Relaxed structures: P63mc InN(11-20) on F-43m AlSb(110)

3 cells of InN(11-20) on 4 of AlSb(110), with [1-100] along [001]; the film is strained by +1.6% and +0.5% in the plane and −0.7% along its normal. The learned potential PET-MAD placed the film on the substrate, for up to three pairs of terminations. DFT then relaxed up to 6 Å on each side of the interface, with the rest of the substrate held and the rest of the film rigid, and the same atoms of each slab alone.

The strained slab of P63mc InN(11-20) alone (78 In and 78 N atoms), relaxed in r2SCAN+rVV10:
156
Lattice="0 6.1652 0 -17.4378 0 0 0 0 34.56" pbc="T T F"
N -15.775 3.208 6.738
N -9.963 3.208 6.738
N -4.15 3.208 6.738
N -12.869 5.305 6.738
N -7.056 5.305 6.738
N -1.244 5.305 6.738
In -12.001 3.429 6.964
In -6.188 3.429 6.965
In -0.376 3.429 6.965
In -14.907 5.084 6.965
In -9.094 5.083 6.965
In -3.282 5.084 6.965
N -15.775 0.15 8.499
N -9.963 0.15 8.499
N -4.15 0.15 8.499
In -12.137 0.174 8.459
In -6.325 0.174 8.459
In -0.512 0.174 8.459
In -15.044 2.173 8.459
N -12.869 2.198 8.499
In -9.231 2.173 8.459
N -7.056 2.198 8.499
In -3.419 2.173 8.459
N -1.244 2.198 8.499
N -15.765 3.224 10.252
In -12.135 3.242 10.275
N -9.953 3.224 10.252
In -6.322 3.242 10.275
N -4.14 3.224 10.252
In -0.51 3.242 10.275
In -15.042 5.269 10.274
N -12.859 5.287 10.252
In -9.229 5.269 10.274
N -7.046 5.287 10.252
In -3.416 5.269 10.274
N -1.234 5.287 10.252
In -12.146 0.149 12.009
In -6.333 0.149 12.009
In -0.521 0.149 12.009
N -15.773 0.152 12.009
N -9.96 0.152 12.009
N -4.147 0.152 12.009
In -15.052 2.196 12.009
N -12.866 2.194 12.01
In -9.239 2.196 12.009
N -7.054 2.194 12.01
In -3.426 2.196 12.009
N -1.241 2.194 12.01
N -15.773 3.235 13.766
In -12.146 3.232 13.766
N -9.96 3.235 13.766
In -6.333 3.232 13.766
N -4.147 3.235 13.766
In -0.521 3.232 13.766
In -15.052 5.278 13.766
N -12.866 5.276 13.767
In -9.239 5.278 13.766
N -7.054 5.276 13.767
In -3.426 5.278 13.766
N -1.241 5.276 13.767
In -12.146 0.149 15.523
In -6.333 0.149 15.523
In -0.521 0.149 15.523
N -15.773 0.152 15.523
N -9.96 0.152 15.523
N -4.147 0.152 15.523
In -15.052 2.196 15.523
N -12.866 2.194 15.524
In -9.239 2.196 15.523
N -7.054 2.194 15.524
In -3.426 2.196 15.523
N -1.241 2.194 15.524
N -15.773 3.235 17.28
In -12.146 3.232 17.28
N -9.96 3.235 17.28
In -6.333 3.232 17.28
N -4.147 3.235 17.28
In -0.521 3.232 17.28
In -15.052 5.278 17.28
N -12.866 5.276 17.281
In -9.239 5.278 17.28
N -7.054 5.276 17.281
In -3.426 5.278 17.28
N -1.241 5.276 17.281
In -12.146 0.149 19.037
In -6.333 0.149 19.037
In -0.521 0.149 19.037
N -15.773 0.152 19.037
N -9.96 0.152 19.037
N -4.147 0.152 19.037
In -15.052 2.196 19.037
N -12.866 2.194 19.038
In -9.239 2.196 19.037
N -7.054 2.194 19.038
In -3.426 2.196 19.037
N -1.241 2.194 19.038
N -15.773 3.235 20.794
In -12.146 3.232 20.795
N -9.96 3.235 20.794
In -6.333 3.232 20.795
N -4.147 3.235 20.794
In -0.521 3.232 20.795
In -15.052 5.278 20.794
N -12.866 5.276 20.795
In -9.239 5.278 20.794
N -7.054 5.276 20.795
In -3.426 5.278 20.794
N -1.241 5.276 20.795
In -12.146 0.149 22.552
In -6.333 0.149 22.552
In -0.521 0.149 22.552
N -15.773 0.152 22.551
N -9.96 0.152 22.551
N -4.147 0.152 22.551
In -15.052 2.196 22.551
N -12.866 2.194 22.552
In -9.239 2.196 22.551
N -7.054 2.194 22.552
In -3.426 2.196 22.551
N -1.241 2.194 22.552
N -15.764 3.224 24.316
In -12.135 3.243 24.275
N -9.951 3.224 24.316
In -6.322 3.243 24.275
N -4.138 3.224 24.316
In -0.51 3.243 24.275
In -15.041 5.269 24.276
N -12.857 5.289 24.317
In -9.228 5.269 24.276
N -7.045 5.289 24.317
In -3.416 5.269 24.276
N -1.232 5.289 24.317
N -15.775 0.146 26.061
N -9.963 0.146 26.061
N -4.15 0.146 26.061
In -12.139 0.183 26.103
In -6.327 0.183 26.103
In -0.514 0.183 26.103
In -15.046 2.168 26.105
N -12.87 2.205 26.062
In -9.233 2.168 26.105
N -7.058 2.205 26.062
In -3.421 2.168 26.105
N -1.245 2.205 26.062
In -12.003 3.445 27.576
In -6.191 3.445 27.576
In -0.378 3.445 27.576
In -14.907 5.07 27.574
In -9.094 5.07 27.574
In -3.282 5.07 27.574
N -15.787 3.207 27.822
N -9.974 3.207 27.822
N -4.162 3.207 27.822
N -12.88 5.31 27.822
N -7.067 5.31 27.822
N -1.254 5.31 27.822
